Relaxed structures: In0.25Ga0.75As0.6875Sb0.3125/In0.375Al0.625As0.4375Sb0.5625 on InP(001)

Each layer is strained to the substrate's lattice, and an alloy is one quasirandom cell.

A superlattice of the two layers (Al15As27Ga19In14Sb21), relaxed in r2SCAN:
96
Lattice="8.3226 0 0 0 8.3226 0 0 0 36.6007" pbc="T T T"
In 8.307 0.058 0.81
Ga 8.247 4.099 0.779
Ga 4.255 4.167 0.861
Ga 4.174 8.315 0.875
As 2.168 0.006 2.297
As 6.151 0.001 2.34
Sb 2.08 4.146 2.291
As 6.253 4.147 2.286
Ga 6.192 2.078 3.713
Ga 6.216 6.233 3.706
Ga 2.098 6.34 3.718
Ga 2.126 1.975 3.754
As 0.001 2.032 5.007
As 0.015 6.278 5.024
As 4.13 6.255 5.134
As 4.152 2.054 5.184
In 0.125 4.144 6.536
Ga 4.073 4.171 6.502
In 0.019 0.004 6.647
Ga 4.15 8.298 6.593
As 6.126 8.258 8.037
As 2.207 0.015 8.143
As 2.226 4.136 8.123
Sb 6.142 4.225 8.051
Ga 2.151 6.23 9.485
Ga 6.179 6.357 9.532
In 6.104 1.972 9.642
Ga 2.237 2.083 9.585
Sb 8.321 6.218 10.998
Sb 0.099 2.12 11.108
Sb 4.161 6.288 11.164
As 4.071 2.025 11.261
Ga 4.233 4.086 12.591
Ga 8.211 4.196 12.65
Ga 4.107 0.062 12.778
In 0.039 8.296 12.824
Sb 2.09 4.184 14.085
As 6.196 4.154 14.093
As 6.129 0.019 14.218
As 2.18 0.003 14.323
Ga 6.172 6.226 15.546
Ga 2.091 2.077 15.634
Ga 6.208 2.113 15.555
Ga 2.136 6.266 15.663
As 8.298 2.168 16.92
As 8.294 6.153 16.886
As 4.162 2.121 17.012
As 4.176 6.226 17.074
Al 4.139 0.038 18.366
Al 8.258 4.173 18.362
In 0.018 8.306 18.383
Al 4.21 4.144 18.453
As 6.263 4.123 19.78
Sb 6.145 0.009 19.997
Sb 2.042 4.153 20.005
Sb 2.172 0.029 20.132
In 6.185 6.059 21.522
In 6.301 2.229 21.6
Al 1.986 2.131 21.721
Al 2.115 6.21 21.654
As 0.043 2.148 23.198
Sb 0.026 6.229 23.215
Sb 4.104 2.223 23.278
Sb 4.113 6.092 23.353
In 4.254 0.03 24.925
In 8.243 0.124 24.852
In 0.014 4.091 24.965
Al 4.158 4.114 25.073
As 2.171 4.084 26.5
As 6.161 4.118 26.502
Sb 2.064 0.04 26.602
As 6.266 0.068 26.59
Al 6.213 6.235 27.821
Al 2.111 6.077 27.901
Al 6.219 2.119 28.006
Al 2.1 2.217 28.092
As 8.307 2.236 29.377
Sb 8.304 6.088 29.391
As 4.17 2.131 29.469
Sb 4.175 6.223 29.518
In 0.092 0.089 30.871
Al 4.097 0.151 30.935
Al 4.245 4.034 31.039
Al 8.234 4.045 31.038
As 6.24 4.049 32.445
Sb 6.191 0.047 32.461
Sb 2.079 4.093 32.6
Sb 2.15 0.068 32.735
In 6.195 6.124 34.025
In 6.313 2.134 34.237
Al 2.112 6.194 34.195
Al 1.986 2.136 34.38
Sb 0.016 6.148 35.759
Sb 4.122 2.089 35.92
As 0.036 2.177 35.86
Sb 4.134 6.228 35.876
